Relaxed point defects in BaAu2O4 (I41/a)

Each is one defect in a periodic cell, named by the atoms that it adds and removes. Nearby atoms may have rearranged, and its site needn't be the most stable one. Unless it was free, the lattice is the bulk crystal's, which may come from another functional.

One Au vacancy (Au19Ba10O40, charge -3), relaxed in r2SCAN:
69
Lattice="0 0 -10.2689 9.7089 3.2363 -5.1345 3.2363 -9.7089 -5.1345" pbc="T T T"
O 11.803 -6.58 -18.628
Au 11.321 -4.835 -17.905
O 10.661 -3.028 -17.154
O 8.712 -6.526 -17.131
Ba 6.41 -8.118 -16.701
O 7.988 -3.832 -16.202
O 11.408 -5.715 -16.116
Au 9.696 -6.446 -15.382
Au 9.727 -3.209 -15.395
Au 9.673 0.001 -15.439
O 5.277 -8.805 -14.56
O 7.99 -7.136 -14.599
O 11.458 -2.611 -14.573
O 7.983 -0.726 -14.599
Ba 6.515 -4.888 -14.116
O 10.652 0.088 -13.68
O 10.658 -6.4 -13.636
O 4.234 -6.307 -13.617
O 8.804 -3.412 -13.619
Au 4.862 -1.657 -12.862
Au 4.931 -8.02 -12.823
Au 8.119 -1.692 -12.839
O 7.457 0.033 -12.055
O 7.445 -6.366 -11.998
O 5.53 -3.373 -12.04
Ba 9.659 1.704 -11.646
Ba 9.872 -5.007 -11.456
Ba 3.223 -4.858 -11.532
O 8.22 -2.663 -11.085
O 1.676 -2.581 -11.126
O 4.763 -0.685 -11.112
O 4.714 -7.116 -11.001
Au 6.473 -3.235 -10.273
Au 6.492 -0.024 -10.305
Au 6.451 -6.445 -10.242
O 4.725 -3.808 -9.461
O 8.23 0.646 -9.547
O 8.181 -5.786 -9.434
O 11.267 -3.888 -9.42
Ba 3.074 -1.466 -9.089
Ba 9.721 -1.612 -9.014
Ba 3.284 -8.174 -8.902
O 5.487 -6.505 -8.491
O 7.417 -3.099 -8.507
O 5.5 -0.107 -8.548
Au 1.618 -4.853 -7.705
Au 4.828 -4.779 -7.708
Au 8.083 -4.815 -7.683
Au 8.013 1.548 -7.723
Au 4.854 1.618 -7.706
O 2.293 -6.558 -6.865
O 4.142 -3.061 -6.927
O 8.711 -0.165 -6.928
O 2.286 -0.072 -6.911
Ba 6.431 -1.584 -6.431
O 1.487 -3.858 -5.973
O 7.666 2.332 -5.986
O 4.961 -5.746 -5.948
O 4.953 0.663 -5.948
Au 3.217 -3.26 -5.151
Au 3.246 -0.025 -5.164
Au 3.271 -6.471 -5.107
O 1.533 -0.756 -4.431
O 4.957 -2.639 -4.343
Ba 6.531 1.645 -3.845
O 2.284 -3.443 -3.391
O 4.23 0.052 -3.415
Au 1.624 -1.634 -2.642
O 1.135 0.109 -1.92

One Au vacancy (Au19Ba10O40, charge -2, atomic moments summing to 0.9 μB), loosely relaxed in r2SCAN:
69
Lattice="0 0 -10.2689 9.7089 3.2363 -5.1345 3.2363 -9.7089 -5.1345" pbc="T T T"
O 11.843 -6.588 -18.669
Au 11.326 -4.858 -17.938
O 10.688 -3.075 -17.16
O 8.731 -6.533 -17.139
Ba 6.441 -8.096 -16.711
O 7.998 -3.844 -16.21
O 11.418 -5.742 -16.145
Au 9.704 -6.454 -15.387
Au 9.734 -3.221 -15.403
Au 9.682 0.007 -15.431
O 5.266 -8.819 -14.569
O 7.995 -7.131 -14.597
O 11.458 -2.607 -14.578
O 7.991 -0.712 -14.597
Ba 6.507 -4.873 -14.122
O 10.66 0.09 -13.676
O 10.668 -6.398 -13.637
O 4.223 -6.315 -13.628
O 8.798 -3.394 -13.633
Au 4.855 -1.648 -12.855
Au 8.089 -8.09 -12.84
Au 4.911 -8.029 -12.834
Au 8.115 -1.68 -12.839
O 7.432 -6.369 -12.008
O 5.528 -3.361 -12.039
O 7.458 0.044 -12.046
Ba 9.674 1.676 -11.626
Ba 9.824 -4.965 -11.487
Ba 3.227 -4.846 -11.537
O 8.217 -2.653 -11.086
O 1.687 -2.567 -11.108
O 4.771 -0.672 -11.105
O 4.714 -7.12 -11.026
Au 6.449 -6.454 -10.251
Au 6.473 -3.235 -10.273
Au 6.496 -0.018 -10.295
O 4.73 -3.817 -9.459
O 8.231 0.65 -9.52
O 8.174 -5.799 -9.442
O 11.257 -3.904 -9.438
Ba 3.119 -1.505 -9.059
Ba 9.718 -1.625 -9.007
Ba 3.271 -8.147 -8.922
O 5.486 -6.513 -8.5
O 7.418 -3.11 -8.508
O 5.512 -0.101 -8.538
Au 1.617 -4.854 -7.706
Au 4.827 -4.79 -7.706
Au 8.087 -4.824 -7.691
Au 8.032 1.559 -7.712
O 2.284 -6.562 -6.871
O 4.145 -3.076 -6.913
O 8.72 -0.155 -6.918
O 2.276 -0.072 -6.909
Ba 6.437 -1.599 -6.425
O 1.487 -3.864 -5.968
O 7.677 2.348 -5.976
O 4.954 -5.759 -5.949
O 4.95 0.659 -5.949
Au 3.24 -0.02 -5.16
Au 3.262 -6.477 -5.116
Au 3.211 -3.251 -5.142
O 1.526 -0.731 -4.403
O 4.948 -2.628 -4.336
Ba 6.5 1.624 -3.835
O 2.258 -3.398 -3.386
O 4.212 0.061 -3.406
Au 1.618 -1.615 -2.61
O 1.1 0.116 -1.881

One interstitial O atom (Au20Ba10O41, charge -2), relaxed in r2SCAN:
71
Lattice="0 0 -10.2689 9.7089 3.2363 -5.1345 3.2363 -9.7089 -5.1345" pbc="T T T"
O 11.958 -6.47 -18.841
Au 11.303 -4.81 -17.978
O 8.766 -6.648 -17.21
O 10.604 -3.101 -17.14
Ba 6.481 -8.105 -16.733
O 11.419 -5.869 -16.261
O 7.989 -3.955 -16.228
Au 9.697 -6.513 -15.44
Au 9.687 -3.282 -15.38
Au 10.02 0.25 -15.308
O 4.982 -9.04 -14.642
O 7.956 -7.109 -14.625
O 11.453 -2.677 -14.625
O 7.271 -1.42 -14.531
Ba 6.455 -4.774 -14.174
O 8.713 0.595 -13.961
O 4.211 -6.372 -13.68
O 10.614 -6.391 -13.668
O 8.801 -3.525 -13.585
Au 4.842 -8.108 -12.878
Au 8.04 -8.053 -12.854
Au 4.811 -1.657 -12.871
Au 7.987 -1.846 -12.793
O 7.352 -6.34 -12.057
O 5.517 -3.356 -12.023
O 7.356 -0.084 -12.01
Ba 9.636 1.47 -11.74
Ba 3.25 -4.918 -11.569
Ba 9.679 -4.897 -11.498
O 2.008 -2.661 -11.242
O 4.717 -7.196 -11.095
O 4.745 -0.657 -11.123
O 8.294 -2.617 -10.935
Au 6.425 -6.508 -10.29
Au 6.508 -3.27 -10.251
Au 6.457 -0.043 -10.259
O 8.148 -5.877 -9.476
O 4.756 -3.933 -9.492
O 11.202 -3.811 -9.44
O 8.182 0.618 -9.434
Ba 3.197 -8.201 -9.015
Ba 3.371 -1.559 -9.035
Ba 9.675 -1.576 -8.912
O 1.469 -3.16 -8.556
O 5.462 -6.639 -8.54
O 7.428 -3.2 -8.479
O 5.522 -0.04 -8.481
Au 1.671 -4.956 -7.733
Au 4.841 -4.9 -7.738
Au 8.089 -4.925 -7.712
Au 8.1 1.632 -7.684
O 2.226 -0.134 -6.958
O 2.231 -6.694 -6.895
O 4.216 -3.178 -6.925
O 8.849 0.044 -6.717
Ba 6.463 -1.624 -6.473
O 4.944 -5.875 -5.987
O 1.48 -4.02 -5.983
O 4.878 0.661 -5.982
O 7.999 2.662 -5.982
Au 3.251 -9.675 -5.178
Au 3.222 -6.503 -5.156
Au 3.189 -3.3 -5.198
Au 3.164 -0.042 -5.192
O 4.86 -2.618 -4.37
O 1.444 -0.724 -4.418
Ba 6.453 1.438 -3.911
O 2.251 -3.412 -3.453
O 4.094 0.045 -3.412
Au 1.675 -1.668 -2.654
O 1.022 0.054 -1.802

One interstitial Ba atom (Au20Ba11O40, charge +2), relaxed in r2SCAN:
71
Lattice="0 0 -10.2689 9.7089 3.2363 -5.1345 3.2363 -9.7089 -5.1345" pbc="T T T"
O 11.67 -6.403 -19.007
Au 11.278 -4.763 -18.004
O 8.806 -6.555 -17.247
O 10.665 -3.073 -17.153
Ba 6.555 -8.066 -16.716
O 11.508 -5.876 -16.334
O 7.998 -3.93 -16.251
Au 9.745 -0.19 -15.649
Au 9.788 -6.49 -15.495
Au 9.703 -3.29 -15.427
O 8.051 -7.085 -14.667
O 11.415 -2.66 -14.594
O 8.028 -0.655 -14.638
O 4.863 -9.084 -14.504
Ba 6.452 -4.914 -14.169
O 10.854 -6.434 -13.782
O 8.754 -3.459 -13.687
O 4.207 -6.388 -13.64
Ba 9.192 1.175 -12.962
Au 8.011 -1.775 -12.927
Au 4.846 -1.707 -12.896
Au 11.311 -1.608 -12.901
Au 4.781 -8.106 -12.771
O 7.21 -0.092 -12.154
O 7.425 -6.408 -12.08
O 5.458 -3.425 -12.072
O 11.854 -3.249 -11.922
Ba 3.233 -4.879 -11.608
Ba 9.712 -4.899 -11.628
O 1.733 -2.709 -11.239
O 8.121 -2.7 -11.168
O 4.663 -0.756 -11.141
O 4.722 -7.137 -11.024
Au 6.365 -0.104 -10.352
Au 6.462 -6.449 -10.311
Au 12.887 -6.393 -10.301
Au 6.411 -3.291 -10.313
Ba 9.995 2.014 -10.227
O 8.172 -5.717 -9.554
O 4.701 -3.901 -9.477
O 11.176 -3.789 -9.459
O 8.066 0.526 -9.525
Ba 9.644 -1.685 -9.092
Ba 3.259 -1.569 -8.989
O 1.256 -3.308 -8.928
Ba 3.259 -7.824 -8.789
O 7.376 -3.145 -8.557
O 5.493 -0.122 -8.582
O 5.593 -6.523 -8.509
Au 8.096 -4.839 -7.756
Au 8.033 1.526 -7.762
Au 4.852 1.608 -7.812
Au 4.84 -4.842 -7.719
O 4.139 -3.133 -6.956
O 8.625 -0.222 -7.007
O 2.153 -0.097 -6.743
Ba 6.439 -1.718 -6.444
O 1.392 -3.595 -6.165
O 5.004 0.545 -6.143
O 4.924 -5.838 -5.973
O 8.008 2.538 -6.048
Au 3.147 -3.151 -5.234
Au 3.206 -6.416 -5.103
Au 3.378 0.099 -5.115
O 4.897 -2.682 -4.377
Ba 6.242 1.745 -4.12
O 1.911 0.001 -3.818
O 2.074 -3.137 -3.546
O 4.464 0.073 -3.445
Au 1.779 -1.459 -2.455
O 1.077 0.191 -1.602

One interstitial Ba atom (Au20Ba11O40, charge +1, atomic moments summing to 0.9 μB), loosely relaxed in r2SCAN:
71
Lattice="0 0 -10.2689 9.7089 3.2363 -5.1345 3.2363 -9.7089 -5.1345" pbc="T T T"
O 11.899 -6.458 -18.822
Au 11.274 -4.785 -17.955
O 8.788 -6.54 -17.179
O 10.56 -3.103 -17.17
Ba 6.542 -8.04 -16.674
O 11.45 -5.752 -16.215
O 7.895 -3.933 -16.236
Au 9.866 -0.372 -15.878
Au 9.745 -6.437 -15.415
Au 9.611 -3.323 -15.42
O 8.01 -7.066 -14.621
O 11.372 -2.866 -14.597
O 7.948 -0.749 -14.61
O 4.931 -9.003 -14.535
Ba 6.377 -4.888 -14.129
O 10.805 -6.382 -13.692
O 8.668 -3.481 -13.665
O 4.14 -6.349 -13.594
Ba 9.449 0.924 -13.295
Au 8.098 -8.07 -12.901
Au 7.959 -1.781 -12.888
Au 4.822 -1.663 -12.882
Au 4.806 -8.061 -12.779
O 7.39 -6.388 -12.053
O 7.376 -0.007 -12.08
O 5.416 -3.391 -12.045
O 11.8 -3.323 -11.869
Ba 9.675 -4.927 -11.599
Ba 3.155 -4.846 -11.529
O 1.908 -2.473 -11.255
O 8.12 -2.705 -11.116
O 4.716 -0.686 -11.143
O 4.714 -7.108 -11.02
Ba 9.853 2.031 -10.499
Au 6.456 -6.455 -10.277
Au 6.403 -3.291 -10.29
Au 6.409 -0.037 -10.333
O 8.182 -5.779 -9.501
O 4.702 -3.924 -9.463
O 8.08 0.596 -9.49
O 11.153 -3.864 -9.434
O 1.568 -3.548 -9.19
Ba 9.641 -1.674 -9.128
Ba 3.316 -1.556 -9.033
Ba 3.279 -7.88 -8.747
O 5.499 -0.079 -8.573
O 5.586 -6.538 -8.475
O 7.366 -3.159 -8.541
Au 1.68 -4.95 -7.838
Au 8.059 -4.851 -7.727
Au 4.829 -4.85 -7.699
Au 8.047 1.554 -7.73
O 8.545 -0.26 -7.106
O 4.164 -3.121 -6.959
O 2.253 -0.061 -6.832
Ba 6.426 -1.678 -6.414
O 1.429 -3.598 -6.303
O 5.062 0.629 -6.068
O 8.049 2.505 -5.952
O 4.881 -5.831 -5.941
Au 3.117 -3.124 -5.272
Au 3.38 0.127 -5.153
Au 3.235 -9.613 -5.136
Au 3.163 -6.43 -5.07
O 4.837 -2.654 -4.356
O 1.775 -0.052 -4.047
Ba 6.331 1.706 -3.955
O 1.999 -3.091 -3.618
O 4.37 0.121 -3.417
Au 1.749 -1.39 -2.562
O 1.064 0.244 -1.646

One interstitial Au atom (Au21Ba10O40, charge +3), loosely relaxed in r2SCAN:
71
Lattice="0 0 -10.2689 9.7089 3.2363 -5.1345 3.2363 -9.7089 -5.1345" pbc="T T T"
O 12.007 -6.551 -18.7
Au 11.325 -4.823 -17.95
O 8.778 -6.592 -17.172
O 10.653 -3.116 -17.162
Ba 6.51 -8.128 -16.722
O 11.44 -5.789 -16.206
O 7.976 -3.917 -16.205
Au 9.737 -6.471 -15.423
Au 9.683 -3.24 -15.421
Au 9.588 -0.014 -15.326
O 8.011 -7.16 -14.682
O 11.406 -2.544 -14.674
O 4.919 -9.007 -14.619
O 7.926 -0.737 -14.519
Ba 6.531 -4.959 -14.188
O 4.123 -6.296 -13.715
O 10.683 -6.344 -13.652
O 8.738 -3.369 -13.653
O 10.637 0.072 -13.627
Au 4.838 -7.965 -12.917
Au 8.159 -8.01 -12.909
Au 11.264 -1.69 -12.901
Au 8.161 -1.664 -12.771
Au 5.325 -1.701 -12.677
O 7.47 -6.306 -12.095
O 5.695 -3.486 -11.955
O 7.579 0.078 -11.936
Ba 3.199 -4.813 -11.581
Ba 9.71 -4.855 -11.547
Ba 9.742 1.659 -11.524
O 4.77 -6.988 -11.169
O 8.259 -2.616 -11.002
O 1.529 -2.541 -11.025
O 4.949 -0.696 -11.014
Au 6.513 -6.417 -10.331
Au 12.864 -6.405 -10.202
Au 6.552 -3.308 -10.194
Au 6.603 0.015 -10.189
O 4.787 -3.927 -9.474
O 8.218 -5.836 -9.449
O 11.199 -3.875 -9.448
O 8.268 0.736 -9.387
Ba 3.18 -7.985 -9.054
Ba 3.232 -1.619 -8.985
Ba 9.606 -1.677 -8.916
O 5.581 -6.65 -8.586
O 5.545 -0.064 -8.496
O 7.398 -3.157 -8.418
Au 4.879 -4.979 -7.778
Au 8.097 -4.885 -7.681
Au 8.027 1.66 -7.634
O 2.239 -6.636 -6.963
O 2.295 0.083 -6.958
O 4.18 -3.324 -6.945
O 8.606 -0.082 -6.802
Ba 6.44 -1.653 -6.384
O 4.939 -5.959 -6.033
O 1.383 -4.053 -6.013
O 5.09 0.836 -6.018
O 7.918 2.611 -5.867
Au 3.167 -3.688 -5.284
Au 3.308 0.447 -5.296
Au 3.196 -6.532 -5.197
O 1.552 -0.456 -4.262
O 4.934 -2.778 -4.25
Au 3.242 -1.62 -3.82
Ba 6.574 1.667 -3.784
O 4.4 0.058 -3.451
O 2.068 -3.296 -3.448
Au 1.15 -1.537 -2.422
O 0.781 0.247 -1.691

O in place of one Ba atom (Au20Ba9O41, charge +2), loosely relaxed in r2SCAN:
70
Lattice="0 0 -10.2689 9.7089 3.2363 -5.1345 3.2363 -9.7089 -5.1345" pbc="T T T"
O 11.926 -6.531 -18.82
Au 11.287 -4.831 -17.982
O 8.594 -6.588 -17.218
O 10.672 -3.126 -17.134
O 11.252 -5.875 -16.316
O 8.023 -3.911 -16.211
Au 9.578 -6.527 -15.509
Au 9.71 -3.21 -15.38
Au 9.692 -0.007 -15.379
O 4.907 -9.082 -14.59
O 7.916 -7.223 -14.637
O 7.965 -0.629 -14.582
O 11.34 -2.451 -14.547
Ba 6.504 -4.874 -14.104
O 10.597 -6.501 -13.735
O 4.268 -6.407 -13.661
O 11.484 -5.423 -13.661
O 8.726 -3.298 -13.652
O 10.609 0.162 -13.615
Au 4.897 -8.116 -12.842
Au 4.875 -1.639 -12.834
Au 8.085 -1.589 -12.831
O 7.529 -6.388 -12.046
O 5.529 -3.333 -12
O 7.436 0.114 -12.008
Ba 9.835 -4.778 -11.585
Ba 9.69 1.756 -11.463
Ba 3.287 -5.009 -11.426
O 4.887 -7.149 -11.12
O 1.723 -2.694 -11.069
O 8.218 -2.564 -11.093
O 4.743 -0.628 -11.115
Au 6.542 -6.428 -10.313
Au 6.511 -3.2 -10.269
Au 6.454 -0.019 -10.276
O 8.226 -5.726 -9.497
O 4.798 -3.832 -9.451
O 8.178 0.592 -9.453
O 11.293 -3.839 -9.434
Ba 3.218 -1.616 -9.022
Ba 9.756 -1.605 -8.997
O 5.614 -6.451 -8.561
O 7.482 -3.088 -8.518
O 5.484 -0.135 -8.526
Au 1.59 -4.76 -7.666
Au 4.878 -4.815 -7.723
Au 8.095 -4.815 -7.726
Au 8.108 1.53 -7.693
Au 4.849 1.584 -7.726
O 4.17 -3.137 -6.893
O 8.773 -0.155 -6.886
O 2.295 -0.115 -6.885
O 2.229 -6.41 -6.796
Ba 6.28 -8.114 -6.561
Ba 6.468 -1.63 -6.413
O 4.978 -5.767 -5.964
O 4.94 0.677 -5.952
O 7.987 2.521 -5.963
O 1.538 -3.783 -5.933
Au 3.28 -6.416 -5.128
Au 3.278 -3.246 -5.115
Au 3.251 -0.034 -5.127
Au 9.688 3.175 -5.141
O 5.001 -2.628 -4.307
O 1.621 -0.811 -4.302
Ba 6.458 1.621 -3.852
O 4.226 0.055 -3.398
O 2.38 -3.402 -3.346
Au 1.672 -1.725 -2.54
O 0.996 -0.08 -1.699

O in place of one Ba atom (Au20Ba9O41, charge -2), loosely relaxed in r2SCAN:
70
Lattice="0 0 -10.2689 9.7089 3.2363 -5.1345 3.2363 -9.7089 -5.1345" pbc="T T T"
O 11.931 -6.546 -18.804
Au 11.268 -4.831 -18.001
O 8.568 -6.608 -17.248
O 10.647 -3.112 -17.148
O 11.237 -5.859 -16.313
O 7.992 -3.94 -16.194
Au 9.559 -6.563 -15.516
Au 9.7 -3.205 -15.376
Au 9.683 0.012 -15.369
O 7.865 -7.273 -14.661
O 4.927 -9.101 -14.613
O 11.333 -2.376 -14.574
O 7.933 -0.6 -14.586
Ba 6.511 -4.911 -14.103
O 10.484 -6.485 -13.675
O 4.261 -6.403 -13.635
O 11.416 -5.409 -13.64
O 8.698 -3.288 -13.646
O 10.553 0.218 -13.576
Au 4.913 -8.128 -12.847
Au 4.888 -1.658 -12.833
Au 8.072 -1.565 -12.832
O 7.56 -6.387 -12.066
O 5.537 -3.367 -12.004
O 7.421 0.153 -12.019
Ba 9.883 -4.748 -11.624
Ba 3.29 -5.056 -11.41
Ba 9.686 1.808 -11.429
O 4.897 -7.169 -11.107
O 8.234 -2.533 -11.084
O 4.724 -0.657 -11.101
O 1.74 -2.715 -11.038
Au 6.57 -6.432 -10.319
Au 6.523 -3.201 -10.267
Au 6.442 -0.024 -10.28
O 8.264 -5.694 -9.525
O 4.802 -3.835 -9.457
O 11.274 -3.807 -9.466
O 8.17 0.596 -9.47
Ba 3.196 -1.641 -9.004
Ba 9.783 -1.586 -8.984
O 5.635 -6.479 -8.558
O 7.504 -3.06 -8.513
O 5.481 -0.179 -8.521
Au 4.897 -4.821 -7.724
Au 8.092 -4.816 -7.733
Au 1.579 -4.724 -7.654
Au 8.082 1.543 -7.708
Au 4.84 1.56 -7.734
O 2.313 -6.393 -6.865
O 4.191 -3.11 -6.899
O 8.788 -0.156 -6.891
O 2.32 -0.146 -6.895
Ba 6.255 -8.138 -6.576
Ba 6.484 -1.638 -6.408
O 5.013 -5.77 -5.956
O 7.958 2.524 -5.956
O 1.526 -3.764 -5.896
O 4.982 0.661 -5.945
Au 3.286 -6.395 -5.134
Au 3.294 -3.252 -5.106
Au 3.271 -0.05 -5.122
Au 9.684 3.174 -5.148
O 5.039 -2.637 -4.312
O 1.627 -0.827 -4.297
Ba 6.448 1.665 -3.864
O 4.255 0.056 -3.389
O 2.423 -3.451 -3.311
Au 1.69 -1.747 -2.524
O 0.976 -0.074 -1.73

O in place of one Ba atom (Au20Ba9O41, charge +1, atomic moments summing to 2.7 μB), loosely relaxed in r2SCAN:
70
Lattice="0 0 -10.2689 9.7089 3.2363 -5.1345 3.2363 -9.7089 -5.1345" pbc="T T T"
O 11.945 -6.524 -18.817
Au 11.276 -4.821 -18.005
O 8.582 -6.596 -17.2
O 10.632 -3.121 -17.149
Ba 6.28 -8.131 -16.815
O 11.27 -5.855 -16.327
O 8.001 -3.913 -16.189
Au 9.593 -6.506 -15.521
Au 9.698 -3.221 -15.376
Au 9.688 -0.001 -15.371
O 4.92 -9.092 -14.608
O 7.924 -7.209 -14.638
O 11.343 -2.485 -14.556
O 7.963 -0.643 -14.575
Ba 6.481 -4.881 -14.101
O 10.755 -6.456 -13.804
O 4.23 -6.413 -13.658
O 11.587 -5.41 -13.724
O 8.741 -3.329 -13.623
O 10.615 0.139 -13.611
Au 4.9 -8.121 -12.853
Au 4.88 -1.635 -12.829
Au 8.091 -1.601 -12.819
Au 11.303 -1.561 -12.808
O 7.532 -6.376 -12.037
O 5.525 -3.345 -12.003
O 7.458 0.12 -12.006
Ba 9.77 -4.773 -11.514
Ba 9.711 1.758 -11.481
Ba 3.274 -5.014 -11.441
O 4.87 -7.168 -11.116
O 1.717 -2.676 -11.068
O 8.215 -2.557 -11.065
O 4.759 -0.63 -11.1
Au 6.527 -6.443 -10.304
Au 6.496 -3.208 -10.259
Au 6.473 -0.008 -10.269
O 8.212 -5.729 -9.478
O 4.774 -3.855 -9.46
O 11.254 -3.818 -9.463
O 8.2 0.632 -9.449
Ba 3.233 -1.626 -9.021
Ba 9.745 -1.589 -8.983
O 5.582 -6.488 -8.562
O 7.47 -3.089 -8.501
O 5.507 -0.128 -8.513
Au 4.873 -4.837 -7.726
Au 8.078 -4.816 -7.705
Au 8.132 1.546 -7.674
Au 4.864 1.597 -7.721
O 2.273 -6.462 -6.857
O 4.172 -3.152 -6.896
O 2.327 -0.116 -6.904
O 8.738 -0.14 -6.867
Ba 6.443 -1.635 -6.398
O 4.98 -5.785 -5.96
O 7.966 2.549 -5.958
O 1.534 -3.827 -5.934
O 4.96 0.688 -5.942
Au 3.264 -6.427 -5.142
Au 3.268 -3.25 -5.12
Au 3.258 -0.022 -5.127
Au 9.684 3.196 -5.149
O 4.987 -2.618 -4.311
O 1.607 -0.773 -4.307
Ba 6.458 1.617 -3.831
O 4.224 0.071 -3.385
O 2.378 -3.388 -3.341
Au 1.666 -1.702 -2.549
O 0.941 -0.054 -1.743

O in place of one Ba atom (Au20Ba9O41, charge -1, atomic moments summing to 0.9 μB), loosely relaxed in r2SCAN:
70
Lattice="0 0 -10.2689 9.7089 3.2363 -5.1345 3.2363 -9.7089 -5.1345" pbc="T T T"
O 11.941 -6.537 -18.798
Au 11.266 -4.825 -18
O 8.563 -6.604 -17.212
O 10.626 -3.113 -17.145
O 11.261 -5.864 -16.323
O 7.968 -3.933 -16.184
Au 9.577 -6.515 -15.525
Au 9.682 -3.216 -15.372
Au 9.68 0.013 -15.363
O 7.901 -7.228 -14.656
O 4.929 -9.097 -14.626
O 11.333 -2.443 -14.569
O 7.944 -0.625 -14.573
Ba 6.469 -4.904 -14.105
O 10.723 -6.452 -13.8
O 11.564 -5.413 -13.736
O 4.229 -6.404 -13.641
O 8.707 -3.316 -13.626
O 10.586 0.181 -13.594
Au 4.91 -8.124 -12.857
Au 4.887 -1.645 -12.828
Au 8.085 -1.581 -12.817
Au 11.284 -1.536 -12.798
O 7.561 -6.372 -12.063
O 5.535 -3.354 -11.998
O 7.454 0.147 -12.008
Ba 9.794 -4.743 -11.542
Ba 9.73 1.771 -11.467
Ba 3.282 -5.045 -11.411
O 4.89 -7.179 -11.111
O 8.228 -2.537 -11.06
O 4.756 -0.636 -11.098
O 1.725 -2.693 -11.046
Au 6.557 -6.436 -10.316
Au 6.512 -3.207 -10.256
Au 6.47 -0.008 -10.269
O 8.25 -5.705 -9.499
O 4.789 -3.842 -9.458
O 11.242 -3.821 -9.461
O 8.202 0.626 -9.453
Ba 3.216 -1.636 -9.012
Ba 9.776 -1.579 -8.97
O 5.605 -6.491 -8.568
O 7.488 -3.074 -8.499
O 5.507 -0.154 -8.515
Au 4.874 -4.834 -7.727
Au 8.075 -4.817 -7.712
Au 4.865 1.584 -7.733
Au 8.117 1.55 -7.681
O 2.261 -6.455 -6.863
O 4.173 -3.125 -6.9
O 2.339 -0.133 -6.91
O 8.732 -0.142 -6.866
Ba 6.24 -8.147 -6.585
Ba 6.448 -1.648 -6.395
O 4.978 -5.794 -5.964
O 7.953 2.553 -5.96
O 1.523 -3.806 -5.902
O 4.99 0.679 -5.949
Au 3.257 -6.429 -5.141
Au 3.28 -3.26 -5.106
Au 3.273 -0.032 -5.13
Au 9.681 3.188 -5.147
O 5.015 -2.626 -4.308
O 1.618 -0.784 -4.299
Ba 6.454 1.639 -3.845
O 4.249 0.066 -3.388
O 2.411 -3.431 -3.31
Au 1.675 -1.724 -2.535
O 0.91 -0.057 -1.765

O in place of one Ba atom (Au20Ba9O41, charge -3, atomic moments summing to 0.9 μB), loosely relaxed in r2SCAN:
70
Lattice="0 0 -10.2689 9.7089 3.2363 -5.1345 3.2363 -9.7089 -5.1345" pbc="T T T"
O 11.941 -6.541 -18.78
Au 11.279 -4.815 -18.005
O 8.53 -6.607 -17.305
O 10.657 -3.098 -17.154
O 11.248 -5.818 -16.315
O 7.996 -3.926 -16.215
Au 9.543 -6.543 -15.533
Au 9.706 -3.205 -15.383
Au 9.7 -0.017 -15.354
Au 9.69 3.171 -15.392
O 7.848 -7.282 -14.66
O 4.945 -9.098 -14.605
O 11.338 -2.367 -14.569
O 7.935 -0.605 -14.588
Ba 6.535 -4.915 -14.121
O 10.511 -6.471 -13.695
O 8.703 -3.297 -13.655
O 4.275 -6.399 -13.635
O 11.426 -5.376 -13.626
O 10.55 0.234 -13.544
Au 4.91 -8.13 -12.84
Au 4.878 -1.668 -12.839
Au 8.071 -1.572 -12.84
O 7.544 -6.379 -12.073
O 5.53 -3.382 -12.016
O 7.418 0.146 -12.037
Ba 9.9 -4.767 -11.643
Ba 3.29 -5.058 -11.412
Ba 9.641 1.814 -11.384
O 4.881 -7.177 -11.096
O 8.229 -2.546 -11.095
O 4.688 -0.678 -11.109
O 1.757 -2.729 -11.024
Au 6.558 -6.426 -10.326
Au 6.514 -3.194 -10.277
Au 6.429 -0.036 -10.293
O 8.253 -5.674 -9.556
O 4.793 -3.832 -9.461
O 11.28 -3.8 -9.48
O 8.157 0.556 -9.463
Ba 3.185 -1.637 -8.993
Ba 9.775 -1.587 -8.988
O 5.622 -6.479 -8.562
O 7.49 -3.034 -8.526
O 5.458 -0.187 -8.523
Au 8.083 -4.807 -7.762
Au 4.898 -4.817 -7.727
Au 8.098 1.523 -7.676
Au 4.828 1.556 -7.734
Au 1.58 -4.716 -7.644
O 2.331 -6.387 -6.872
O 4.199 -3.106 -6.899
O 2.295 -0.153 -6.879
O 8.841 -0.244 -6.868
Ba 6.271 -8.138 -6.57
Ba 6.502 -1.611 -6.424
O 5.025 -5.766 -5.96
O 1.532 -3.757 -5.887
O 4.972 0.659 -5.936
O 7.961 2.544 -5.912
Au 3.296 -6.392 -5.137
Au 3.303 -3.249 -5.105
Au 3.262 -0.053 -5.115
O 5.054 -2.64 -4.326
O 1.619 -0.827 -4.279
Ba 6.452 1.674 -3.867
O 4.253 0.054 -3.388
O 2.431 -3.453 -3.31
Au 1.69 -1.755 -2.509
O 0.985 -0.082 -1.707
